Relaxed structures from a DFT study of Ca on Ga's site at the intrinsic stacking fault on (111) in GaSb (F-43m)

They can include metastable forms and reference structures, such as a clean host or a free molecule. Learned potentials proposed many of the starting structures, and made any amorphous part.

A guest at one site (CaGa95Sb96, charge -1), relaxed in r2SCAN:
192
Lattice="13.009 -7.5107 0 0 15.0215 0 0 0 28.3559" pbc="T T T"
Sb 6.501 -3.754 2.631
Sb 10.846 -3.758 2.646
Sb 0.001 0.001 2.64
Sb 4.336 0.001 2.64
Sb 8.67 0.003 2.631
Sb 2.168 3.754 2.64
Sb 6.5 3.753 2.646
Sb 10.845 3.757 2.631
Sb 0 7.507 2.631
Sb 4.337 7.507 2.631
Sb 8.676 7.513 2.631
Sb 2.168 11.271 2.646
Ga 8.668 -5.003 3.514
Ga 6.505 -1.252 3.523
Ga 2.169 -1.246 3.535
Ga 10.836 -1.249 3.514
Ga 0.006 2.501 3.535
Ga 4.332 2.501 3.535
Ga 8.678 2.507 3.514
Ga 2.169 6.259 3.523
Ga 6.511 6.262 3.514
Ga 10.841 6.259 3.523
Ga 0.001 10.008 3.514
Ga 4.337 10.009 3.514
Sb 8.663 -5 6.161
Sb 6.502 -1.25 6.175
Sb 2.168 -1.243 6.187
Sb 10.83 -1.247 6.161
Sb 0.008 2.499 6.187
Sb 4.329 2.499 6.187
Sb 8.682 2.511 6.161
Sb 2.168 6.256 6.175
Sb 6.516 6.264 6.161
Sb 10.843 6.26 6.174
Sb 0.002 10.002 6.161
Sb 4.335 10.002 6.161
Ga 10.828 -6.248 7.042
Ga 12.994 -2.497 7.042
Ga 6.518 1.263 7.042
Ga 4.353 5.014 7.042
Ga 0.003 12.502 7.042
Ga 4.335 12.502 7.042
Ga 8.67 -2.501 7.063
Ga 2.169 1.252 7.124
Ga 10.841 1.252 7.055
Ga 8.677 5.01 7.063
Ga 2.169 8.759 7.063
Ga 6.505 8.763 7.055
Sb 10.818 -6.247 9.683
Sb 8.671 -2.503 9.716
Sb 12.987 -2.49 9.684
Sb 6.526 1.263 9.683
Sb 10.84 1.252 9.704
Sb 4.357 5.02 9.683
Sb 8.673 5.008 9.716
Sb 2.168 8.762 9.716
Sb 6.504 8.762 9.704
Sb -0.001 12.493 9.683
Sb 4.337 12.493 9.684
Sb 2.168 1.251 9.78
Ga 10.841 -3.755 10.609
Ga 4.398 -0.035 10.563
Ga 8.678 0.002 10.603
Ga 13.004 0.004 10.603
Ga 10.84 3.75 10.603
Ga 2.168 3.826 10.563
Ga 6.505 3.756 10.609
Ga 4.341 7.514 10.603
Ga 8.668 7.513 10.603
Ga 12.948 7.476 10.563
Ga 2.168 11.266 10.609
Ga 6.505 11.26 10.603
Sb 4.586 -0.145 13.172
Sb 2.167 4.045 13.171
Sb 12.758 7.366 13.172
Sb 10.858 -3.767 13.281
Sb 8.735 -0.016 13.272
Sb 12.989 0.062 13.272
Sb 6.485 3.744 13.281
Sb 10.794 3.708 13.272
Sb 8.608 7.494 13.272
Sb 4.354 7.573 13.272
Sb 6.549 11.218 13.272
Sb 2.167 11.287 13.281
Ga 12.996 -2.422 14.15
Ga 6.58 1.219 14.15
Ca 2.167 1.252 14.105
Ga 12.941 4.956 14.149
Ga 4.346 5.089 14.15
Ga 10.762 8.729 14.149
Ga 4.401 12.466 14.15
Ga 8.687 -2.513 14.153
Ga 10.84 1.252 14.18
Ga 8.655 4.997 14.154
Ga 2.167 8.779 14.153
Ga 6.503 8.762 14.18
Sb 4.342 -2.492 16.83
Sb 8.674 -2.504 16.828
Sb 6.498 1.241 16.829
Sb 10.841 1.252 16.846
Sb 0.013 5.006 16.83
Sb 4.323 5.006 16.829
Sb 8.671 5.006 16.829
Sb 13.003 5.019 16.829
Sb 2.169 8.764 16.828
Sb 6.505 8.762 16.847
Sb 10.848 8.752 16.829
Sb 2.169 1.252 17.066
Ga 10.847 -3.758 17.704
Ga 6.502 -3.749 17.721
Ga 8.667 0 17.721
Ga 6.5 3.753 17.704
Ga 10.845 3.762 17.721
Ga 0.004 7.506 17.721
Ga 4.334 7.505 17.721
Ga 8.68 7.511 17.721
Ga 2.169 11.273 17.704
Ga 4.345 -0.004 17.792
Ga 2.169 3.765 17.792
Ga 13.002 7.507 17.792
Sb 6.51 -3.754 20.38
Sb 10.845 -3.758 20.366
Sb 4.369 -0.019 20.432
Sb 8.674 -0.007 20.38
Sb 2.168 3.793 20.432
Sb 6.499 3.752 20.366
Sb 10.834 3.757 20.38
Sb 0.004 7.515 20.38
Sb 4.332 7.515 20.38
Sb 8.671 7.504 20.38
Sb 12.976 7.491 20.432
Sb 2.168 11.271 20.366
Ga 8.678 -5.011 21.254
Ga 2.168 -1.251 21.265
Ga 6.527 -1.265 21.302
Ga 10.846 -1.255 21.254
Ga 0.001 2.503 21.265
Ga 4.336 2.503 21.265
Ga 8.668 2.5 21.254
Ga 10.819 6.246 21.302
Ga 2.168 6.285 21.302
Ga 6.499 6.256 21.254
Ga 0 10.02 21.254
Ga 4.337 10.02 21.254
Sb 8.676 -5.009 23.913
Sb 13.007 -5.006 23.921
Sb 6.519 -1.261 23.948
Sb 10.843 -1.254 23.913
Sb 4.339 2.505 23.921
Sb 8.67 2.502 23.913
Sb 2.168 6.276 23.948
Sb 6.502 6.257 23.913
Sb 10.826 6.25 23.948
Sb 0 10.017 23.913
Sb 4.336 10.017 23.913
Sb 2.168 13.767 23.921
Ga 10.84 -6.259 24.806
Ga 4.337 -2.504 24.806
Ga 8.687 -2.512 24.815
Ga 2.169 1.252 24.8
Ga 6.506 1.252 24.806
Ga 10.841 1.252 24.794
Ga 0 5.008 24.806
Ga 4.337 5.008 24.806
Ga 8.659 4.999 24.815
Ga 2.169 8.778 24.815
Ga 6.505 8.762 24.794
Ga 0 12.517 24.806
Sb 10.841 1.252 27.45
Sb 6.505 8.762 27.45
Sb 10.842 -6.258 27.459
Sb 4.335 -2.503 27.459
Sb 8.681 -2.508 27.466
Sb 2.168 1.252 27.456
Sb 6.504 1.253 27.459
Sb 0 5.006 27.459
Sb 4.337 5.006 27.459
Sb 8.665 5.002 27.466
Sb 2.168 8.772 27.466
Sb 0.001 12.518 27.459
Ga 6.505 -3.755 28.336
Ga 0.001 0 28.343
Ga 4.336 0 28.342
Ga 8.673 0 28.336
Ga 2.169 3.755 28.342
Ga 10.842 3.755 28.336
Ga 0 7.511 28.336
Ga 4.337 7.511 28.336
Ga 8.673 7.511 28.336
Ga 10.847 -3.758 28.352
Ga 6.5 3.752 28.352
Ga 2.169 11.273 28.352

A guest at one site (CaGa95Sb96, charge -1), relaxed in r2SCAN:
192
Lattice="13.009 -7.5107 0 0 15.0215 0 0 0 28.3559" pbc="T T T"
Sb 10.841 -3.76 2.631
Sb 6.481 -3.742 2.611
Sb 0 0 2.643
Sb 4.333 0.002 2.631
Sb 8.673 0 2.641
Sb 2.169 3.751 2.631
Sb 6.529 3.769 2.611
Sb 10.845 3.757 2.631
Sb 0 7.483 2.611
Sb 4.337 7.511 2.641
Sb 8.676 7.513 2.631
Sb 2.165 11.268 2.631
Ga 8.645 -4.991 3.475
Ga 2.169 -1.252 3.535
Ga 10.84 -1.26 3.522
Ga 6.499 -1.246 3.522
Ga 0.001 2.504 3.535
Ga 4.366 2.52 3.475
Ga 8.681 2.506 3.522
Ga 2.171 6.251 3.522
Ga 6.511 6.264 3.522
Ga 10.842 6.259 3.535
Ga 0.001 9.982 3.475
Ga 4.329 10.017 3.522
Sb 8.633 -4.985 6.11
Sb 4.376 2.526 6.11
Sb 0 9.968 6.11
Sb 10.841 -1.262 6.176
Sb 2.163 -1.249 6.184
Sb 6.497 -1.247 6.176
Sb 0 2.496 6.184
Sb 8.682 2.508 6.176
Sb 2.169 6.249 6.176
Sb 6.513 6.264 6.176
Sb 10.848 6.262 6.184
Sb 4.328 10.018 6.176
Ga 10.78 -6.223 7.012
Ga 2.23 1.287 7.012
Ga 0.001 12.447 7.012
Ga 4.33 -2.499 7.072
Ga 8.664 -2.502 7.056
Ga 10.845 1.243 7.056
Ga 6.511 1.26 7.056
Ga 0.001 4.999 7.072
Ga 4.347 5.008 7.056
Ga 8.681 5.011 7.072
Ga 2.165 8.753 7.056
Ga 6.499 8.77 7.056
Sb 10.623 -6.133 9.613
Sb 2.386 1.377 9.613
Sb 0.001 12.265 9.614
Sb 4.317 -2.493 9.727
Sb 8.627 -2.465 9.711
Sb 10.831 1.193 9.711
Sb 6.56 1.272 9.711
Sb 0 4.984 9.727
Sb 4.382 5.044 9.711
Sb 8.692 5.018 9.727
Sb 2.179 8.704 9.711
Sb 6.449 8.782 9.711
Ga 6.486 -3.745 10.6
Ga 10.777 -3.715 10.583
Ca 0 -0.001 10.623
Ga 4.403 0.035 10.583
Ga 8.673 0 10.601
Ga 10.839 3.68 10.583
Ga 2.233 3.794 10.583
Ga 6.524 3.766 10.6
Ga 0.001 7.489 10.6
Ga 4.337 7.51 10.601
Ga 8.607 7.546 10.583
Ga 2.172 11.19 10.583
Sb 6.503 -3.755 13.275
Sb 10.837 -3.771 13.268
Sb 4.325 0.01 13.268
Sb 8.672 -0.001 13.272
Sb 2.172 3.74 13.268
Sb 6.506 3.755 13.275
Sb 10.855 3.759 13.268
Sb 0 7.509 13.275
Sb 4.336 7.51 13.272
Sb 8.683 7.521 13.268
Sb 2.153 11.269 13.268
Sb 0 -0.001 13.552
Ga 8.679 -2.507 14.16
Ga 6.498 1.246 14.16
Ga 10.838 1.258 14.16
Ga -0.001 4.998 14.152
Ga 4.328 5.004 14.16
Ga 8.679 5.01 14.152
Ga 2.169 8.769 14.16
Ga 6.509 8.756 14.16
Ga 4.329 12.521 14.152
Ga 2.181 1.259 14.251
Ga 10.825 8.77 14.252
Ga -0.001 12.5 14.251
Sb 4.33 -2.499 16.833
Sb 8.67 -2.501 16.835
Sb 10.841 1.248 16.835
Sb 6.508 1.254 16.835
Sb 0.001 5 16.833
Sb 4.34 5.009 16.835
Sb 8.68 5.011 16.833
Sb 2.169 8.759 16.835
Sb 6.502 8.764 16.835
Sb 10.809 -6.24 16.905
Sb 2.201 1.271 16.905
Sb 0.001 12.481 16.905
Ga 6.5 -3.752 17.719
Ga 0.001 0.001 17.712
Ga 8.674 0.001 17.721
Ga 6.511 3.759 17.719
Ga 0.001 7.505 17.719
Ga 4.338 7.511 17.72
Ga 10.837 -3.735 17.752
Ga 4.357 -0.004 17.753
Ga 10.828 3.741 17.753
Ga 2.175 3.775 17.752
Ga 8.654 7.506 17.753
Ga 2.183 11.252 17.753
Sb 6.505 -3.756 20.376
Sb 10.841 -3.744 20.399
Sb 0 0 20.37
Sb 4.346 -0.007 20.399
Sb 8.673 0 20.376
Sb 10.83 3.75 20.399
Sb 2.167 3.767 20.399
Sb 6.504 3.755 20.376
Sb 0 7.511 20.376
Sb 4.336 7.511 20.376
Sb 8.662 7.504 20.399
Sb 2.179 11.261 20.399
Ga 8.672 -5.006 21.264
Ga 6.514 -1.257 21.272
Ga 2.165 -1.25 21.262
Ga 10.841 -1.241 21.272
Ga 0 2.5 21.262
Ga 4.338 2.504 21.264
Ga 8.664 2.498 21.272
Ga 2.168 6.27 21.272
Ga 6.496 6.254 21.272
Ga 10.844 6.261 21.262
Ga 0 10.013 21.264
Ga 4.346 10.009 21.272
Sb 8.672 -5.007 23.919
Sb 2.165 -1.25 23.914
Sb 6.509 -1.254 23.922
Sb 10.84 -1.246 23.923
Sb 0 2.5 23.914
Sb 4.337 2.504 23.919
Sb 8.668 2.5 23.923
Sb 2.169 6.264 23.922
Sb 6.5 6.257 23.923
Sb 10.844 6.261 23.914
Sb 0 10.014 23.919
Sb 4.341 10.011 23.923
Ga 10.841 -6.259 24.803
Ga 4.334 -2.502 24.791
Ga 8.676 -2.504 24.807
Ga 6.503 1.25 24.807
Ga 2.168 1.252 24.802
Ga 10.84 1.255 24.807
Ga 0 5.005 24.791
Ga 4.333 5.007 24.807
Ga 8.676 5.009 24.791
Ga 2.17 8.766 24.807
Ga 6.507 8.76 24.807
Ga 0 12.518 24.803
Sb 4.329 -2.499 27.439
Sb 0 4.999 27.439
Sb 8.68 5.011 27.439
Sb 10.842 -6.26 27.455
Sb 8.673 -2.504 27.458
Sb 2.167 1.251 27.455
Sb 6.504 1.251 27.458
Sb 10.841 1.252 27.458
Sb 4.336 5.007 27.458
Sb 2.169 8.763 27.458
Sb 6.505 8.762 27.458
Sb 0 12.519 27.455
Ga 10.844 -3.756 28.338
Ga 6.493 -3.748 28.322
Ga 0.001 0 28.346
Ga 4.335 -0.002 28.338
Ga 8.673 0 28.344
Ga 2.167 3.755 28.338
Ga 6.517 3.762 28.322
Ga 10.841 3.758 28.338
Ga 0.001 7.497 28.322
Ga 4.337 7.511 28.344
Ga 8.675 7.509 28.338
Ga 2.169 11.268 28.338

A guest at one site (CaGa95Sb96, charge -1), relaxed in r2SCAN:
192
Lattice="13.009 -7.5107 0 0 15.0215 0 0 0 28.3559" pbc="T T T"
Ga 6.518 -3.762 -0.001
Ga 6.493 3.749 -0.001
Ga 0.001 7.525 -0.001
Sb 6.512 -3.76 2.65
Sb 10.841 -3.757 2.643
Sb 0 0 2.638
Sb 4.335 0.001 2.643
Sb 8.673 0 2.631
Sb 2.168 3.754 2.643
Sb 6.497 3.751 2.65
Sb 10.842 3.756 2.643
Sb 0 7.519 2.65
Sb 4.337 7.511 2.631
Sb 8.674 7.511 2.643
Sb 2.167 11.267 2.643
Ga 8.679 -5.01 3.537
Ga 2.167 -1.251 3.528
Ga 6.507 -1.251 3.519
Ga 10.84 -1.251 3.519
Ga 0.001 2.502 3.528
Ga 4.332 2.501 3.537
Ga 8.673 2.502 3.519
Ga 2.17 6.26 3.519
Ga 6.504 6.26 3.519
Ga 10.843 6.26 3.528
Ga 0.001 10.021 3.537
Ga 4.337 10.013 3.519
Sb 8.678 -5.01 6.188
Sb 2.166 -1.251 6.182
Sb 10.838 -1.253 6.17
Sb 6.505 -1.249 6.169
Sb 0 2.501 6.182
Sb 4.331 2.5 6.188
Sb 8.675 2.501 6.169
Sb 2.171 6.258 6.169
Sb 6.504 6.262 6.169
Sb 10.843 6.26 6.182
Sb 0 10.02 6.188
Sb 4.334 10.012 6.17
Ga 4.339 -2.505 7.05
Ga 0 5.01 7.05
Ga 8.671 5.006 7.05
Ga 10.846 -6.262 7.081
Ga 8.67 -2.502 7.057
Ga 2.164 1.249 7.081
Ga 10.842 1.248 7.057
Ga 6.508 1.254 7.057
Ga 4.34 5.009 7.057
Ga 2.168 8.759 7.057
Ga 6.502 8.765 7.057
Ga 0 12.524 7.081
Sb 10.846 -6.263 9.733
Sb 4.342 -2.508 9.696
Sb 8.666 -2.5 9.704
Sb 2.162 1.248 9.732
Sb 10.84 1.244 9.704
Sb 6.51 1.255 9.704
Sb 0 5.014 9.696
Sb 4.342 5.01 9.704
Sb 8.666 5.003 9.696
Sb 2.168 8.755 9.704
Sb 6.498 8.765 9.704
Sb 0 12.524 9.733
Ga 6.505 -3.756 10.605
Ga 10.84 -3.742 10.584
Ga 4.349 -0.006 10.584
Ga 8.673 0 10.601
Ga 10.83 3.747 10.584
Ga 2.17 3.769 10.584
Ga 6.504 3.755 10.605
Ga 0 7.511 10.605
Ga 4.337 7.511 10.601
Ga 8.66 7.505 10.584
Ga 2.179 11.258 10.584
Ga 0 0 10.668
Sb 10.84 -3.73 13.242
Sb 4.358 -0.014 13.241
Sb 10.818 3.742 13.241
Sb 2.167 3.781 13.241
Sb 8.65 7.497 13.241
Sb 2.19 11.252 13.241
Sb 6.507 -3.758 13.274
Sb 0 -0.001 13.342
Sb 8.672 -0.001 13.265
Sb 6.5 3.752 13.274
Sb -0.001 7.514 13.274
Sb 4.336 7.51 13.265
Ga 2.229 1.287 14.129
Ga 13.007 4.934 14.128
Ga 10.777 8.797 14.128
Ga 8.672 -2.499 14.168
Ga 13.008 -2.502 14.168
Ga 6.508 1.247 14.168
Ga 10.834 1.248 14.168
Ga 4.334 5.012 14.168
Ga 8.669 5.004 14.168
Ga 2.172 8.759 14.168
Ga 6.499 8.758 14.168
Ga 4.337 12.515 14.168
Sb 10.577 -6.106 16.734
Sb 2.43 1.403 16.736
Sb 0.001 12.213 16.734
Sb 4.322 -2.494 16.837
Sb 8.63 -2.457 16.836
Sb 10.822 1.19 16.836
Sb 6.567 1.268 16.836
Sb 0.002 4.989 16.837
Sb 8.69 5.016 16.837
Sb 4.382 5.054 16.836
Sb 2.187 8.701 16.836
Sb 6.442 8.777 16.836
Ca 13.007 7.51 17.605
Ga 6.491 -3.747 17.713
Ga 10.781 -3.698 17.709
Ga 4.417 0.026 17.709
Ga 8.673 0 17.737
Ga 10.824 3.674 17.709
Ga 2.232 3.811 17.709
Ga 6.522 3.765 17.713
Ga 0.001 7.494 17.713
Ga 4.337 7.511 17.737
Ga 8.594 7.536 17.709
Ga 2.188 11.185 17.709
Sb 6.501 -3.753 20.372
Sb 10.847 -3.761 20.373
Sb 4.329 -0.003 20.373
Sb 8.674 0 20.389
Sb 2.163 3.75 20.373
Sb 6.509 3.757 20.372
Sb 10.843 3.763 20.373
Sb 0.001 7.505 20.372
Sb 4.337 7.511 20.389
Sb 8.682 7.508 20.373
Sb 2.167 11.274 20.373
Sb 0.001 0 20.572
Ga 8.673 -5.007 21.248
Ga 4.337 2.504 21.248
Ga 0.001 10.014 21.248
Ga 2.171 -1.253 21.321
Ga 10.844 -1.261 21.259
Ga 6.497 -1.248 21.259
Ga 0.001 2.505 21.321
Ga 8.681 2.51 21.259
Ga 2.168 6.25 21.259
Ga 6.515 6.262 21.259
Ga 10.841 6.259 21.321
Ga 4.33 10.021 21.259
Sb 8.675 -5.008 23.91
Sb 6.506 -1.257 23.92
Sb 10.845 -1.249 23.92
Sb 4.336 2.503 23.91
Sb 8.669 2.505 23.92
Sb 2.165 6.262 23.92
Sb 6.504 6.254 23.92
Sb 0.001 10.016 23.91
Sb 4.342 10.016 23.92
Sb 2.2 -1.27 23.964
Sb 0.001 2.539 23.964
Sb 10.811 6.241 23.964
Ga 10.842 -6.259 24.802
Ga 4.358 -2.515 24.839
Ga 8.678 -2.505 24.797
Ga 6.502 1.249 24.797
Ga 2.169 1.252 24.802
Ga 10.841 1.256 24.797
Ga 0.001 5.031 24.839
Ga 4.333 5.006 24.797
Ga 8.654 4.996 24.839
Ga 2.17 8.767 24.797
Ga 6.509 8.76 24.797
Ga 0.001 12.518 24.802
Sb 10.839 -6.258 27.459
Sb 4.35 -2.511 27.486
Sb 8.675 -2.505 27.455
Sb 2.171 1.253 27.459
Sb 6.502 1.251 27.455
Sb 10.842 1.255 27.455
Sb 0.001 5.022 27.486
Sb 4.335 5.005 27.455
Sb 8.66 5 27.486
Sb 2.168 8.765 27.455
Sb 6.508 8.761 27.455
Sb 0.001 12.515 27.459
Ga 10.841 -3.755 28.346
Ga 0.001 0 28.338
Ga 4.337 0.001 28.346
Ga 8.674 0 28.333
Ga 2.17 3.755 28.346
Ga 10.842 3.755 28.346
Ga 4.337 7.511 28.333
Ga 8.673 7.511 28.346
Ga 2.169 11.266 28.346

A guest at one site (CaGa95Sb96, charge -1), relaxed in r2SCAN:
192
Lattice="13.009 -7.5107 0 0 15.0215 0 0 0 28.3559" pbc="T T T"
Ga 4.361 -0.014 0.068
Ga 2.169 3.784 0.068
Ga 12.987 7.498 0.068
Sb 6.51 -3.754 2.64
Sb 10.842 -3.756 2.633
Sb 8.675 -0.005 2.64
Sb 6.503 3.754 2.633
Sb 10.836 3.757 2.64
Sb 0.004 7.514 2.64
Sb 4.333 7.514 2.64
Sb 8.672 7.506 2.64
Sb 2.168 11.267 2.633
Sb 4.379 -0.024 2.706
Sb 2.169 3.804 2.706
Sb 12.968 7.487 2.706
Ga 2.169 -1.252 3.526
Ga 10.846 -1.252 3.518
Ga 0 2.504 3.527
Ga 4.338 2.504 3.527
Ga 8.671 2.5 3.518
Ga 6.501 6.259 3.518
Ga -0.001 10.019 3.518
Ga 4.339 10.019 3.518
Ga 8.676 10.011 3.518
Ga 6.535 -1.269 3.573
Ga 10.812 6.242 3.573
Ga 2.169 6.293 3.573
Sb 8.675 -5.008 6.176
Sb 13.007 -5.006 6.183
Sb 6.522 -1.262 6.216
Sb 10.843 -1.253 6.176
Sb 4.339 2.505 6.183
Sb 8.671 2.502 6.176
Sb 10.824 6.249 6.216
Sb 2.169 6.279 6.216
Sb 6.503 6.257 6.176
Sb 0 10.017 6.176
Sb 4.336 10.017 6.176
Sb 2.169 13.767 6.183
Ga 10.84 -6.258 7.068
Ga 4.338 -2.505 7.068
Ga 8.689 -2.512 7.081
Ga 2.169 1.252 7.061
Ga 6.507 1.252 7.068
Ga 10.842 1.252 7.056
Ga 0 5.008 7.068
Ga 4.338 5.008 7.068
Ga 8.658 4.999 7.081
Ga 2.169 8.78 7.081
Ga 6.505 8.763 7.056
Ga 0 12.517 7.068
Sb 10.841 -6.257 9.719
Sb 8.68 -2.508 9.729
Sb 13.008 -2.505 9.719
Sb 2.168 1.251 9.714
Sb 6.504 1.254 9.719
Sb 10.841 1.252 9.708
Sb 4.338 5.006 9.719
Sb 8.666 5.003 9.729
Sb 2.168 8.771 9.729
Sb 6.505 8.762 9.708
Sb 0.002 12.517 9.719
Sb 4.334 12.517 9.719
Ga 10.845 -3.758 10.618
Ga 0.001 0 10.604
Ga 4.337 0 10.604
Ga 8.675 0.002 10.6
Ga 13.007 0 10.6
Ga 2.169 3.755 10.604
Ga 6.501 3.753 10.618
Ga 10.843 3.753 10.6
Ga 4.34 7.511 10.6
Ga 8.672 7.513 10.6
Ga 2.169 11.271 10.618
Ga 6.504 11.264 10.6
Sb 10.84 -3.755 13.281
Sb 0.001 0 13.272
Sb 4.334 0 13.272
Sb 8.673 0.005 13.265
Sb 13.003 -0.003 13.265
Sb 2.168 3.753 13.272
Sb 6.505 3.755 13.281
Sb 10.845 3.752 13.265
Sb 4.341 7.508 13.265
Sb 8.672 7.516 13.265
Sb 2.168 11.265 13.281
Sb 6.5 11.262 13.265
Ga 8.662 -2.499 14.15
Ga 8.682 5.012 14.149
Ga 2.167 8.75 14.149
Ga 4.337 -2.503 14.166
Ga 6.503 1.248 14.166
Ga 2.167 1.251 14.173
Ga 10.84 1.251 14.168
Ga 0.001 5.007 14.166
Ga 4.333 5.007 14.166
Ga 13.006 5.008 14.166
Ga 6.503 8.762 14.168
Ga 10.84 8.759 14.166
Sb 10.844 -6.256 16.829
Sb 4.334 -2.503 16.828
Sb 8.651 -2.49 16.808
Sb 2.169 1.252 16.838
Sb 6.503 1.255 16.828
Sb 10.842 1.252 16.834
Sb 0 5.004 16.829
Sb 4.339 5.004 16.829
Sb 8.697 5.021 16.808
Sb 2.169 8.736 16.808
Sb 6.506 8.763 16.834
Sb 0.005 12.519 16.829
Ga 6.499 -3.753 17.722
Ga 10.814 -3.739 17.68
Ga 0.001 0 17.733
Ga 4.338 0 17.733
Ga 8.669 0.006 17.722
Ga 2.17 3.757 17.733
Ga 6.534 3.772 17.68
Ga 10.85 3.758 17.722
Ga -0.001 7.504 17.722
Ga 4.34 7.504 17.722
Ga 8.679 7.517 17.722
Ga 2.17 11.234 17.679
Sb 10.803 -3.734 20.312
Sb 6.542 3.777 20.312
Sb 2.168 11.222 20.312
Sb 0.006 0.003 20.379
Sb 4.331 0.003 20.379
Sb 8.667 0.005 20.373
Sb 13.008 -0.009 20.372
Sb 2.168 3.748 20.379
Sb 10.849 3.758 20.372
Sb 4.338 7.502 20.372
Sb 8.679 7.516 20.372
Sb 6.497 11.269 20.372
Ga 12.951 -4.973 21.209
Ga 4.395 2.537 21.209
Ga 2.169 13.702 21.209
Ga 8.667 -5 21.255
Ga 10.832 -1.25 21.255
Ga 6.499 -1.248 21.263
Ga 8.679 2.511 21.255
Ga 2.169 6.252 21.263
Ga 6.514 6.261 21.255
Ga 10.848 6.263 21.263
Ga 0.004 10.006 21.255
Ga 4.334 10.006 21.255
Sb 12.8 -4.886 23.812
Sb 4.544 2.623 23.813
Sb 2.169 13.527 23.812
Sb 6.488 -1.242 23.919
Sb 10.799 -1.215 23.912
Sb 12.998 2.448 23.912
Sb 8.726 2.521 23.912
Sb 2.168 6.239 23.919
Sb 6.547 6.295 23.912
Sb 10.858 6.269 23.918
Sb 4.348 9.959 23.912
Sb 8.62 10.032 23.912
Ga 8.655 -2.493 24.792
Ga 12.952 -2.465 24.774
Ga 6.566 1.283 24.774
Ga 10.841 1.252 24.801
Ga 13.006 4.938 24.774
Ga 4.395 5.044 24.774
Ga 8.692 5.018 24.792
Ga 2.168 8.742 24.792
Ga 6.505 8.762 24.801
Ga 10.78 8.794 24.774
Ga 4.341 12.449 24.774
Ca 2.167 1.25 24.853
Sb 10.851 -6.259 27.445
Sb 4.332 -2.496 27.445
Sb 6.496 1.251 27.445
Sb 0.005 5 27.445
Sb 4.332 5 27.445
Sb 0.005 12.526 27.445
Sb 8.67 -2.501 27.452
Sb 10.841 1.252 27.46
Sb 8.676 5.009 27.452
Sb 2.169 8.758 27.451
Sb 6.505 8.763 27.46
Sb 2.169 1.252 27.786
Ga 10.842 -3.756 28.329
Ga 6.496 -3.749 28.333
Ga 8.664 0.005 28.333
Ga 6.504 3.755 28.329
Ga 10.851 3.762 28.333
Ga 0.002 7.5 28.333
Ga 4.337 7.5 28.333
Ga 8.684 7.516 28.333
Ga 2.169 11.267 28.329
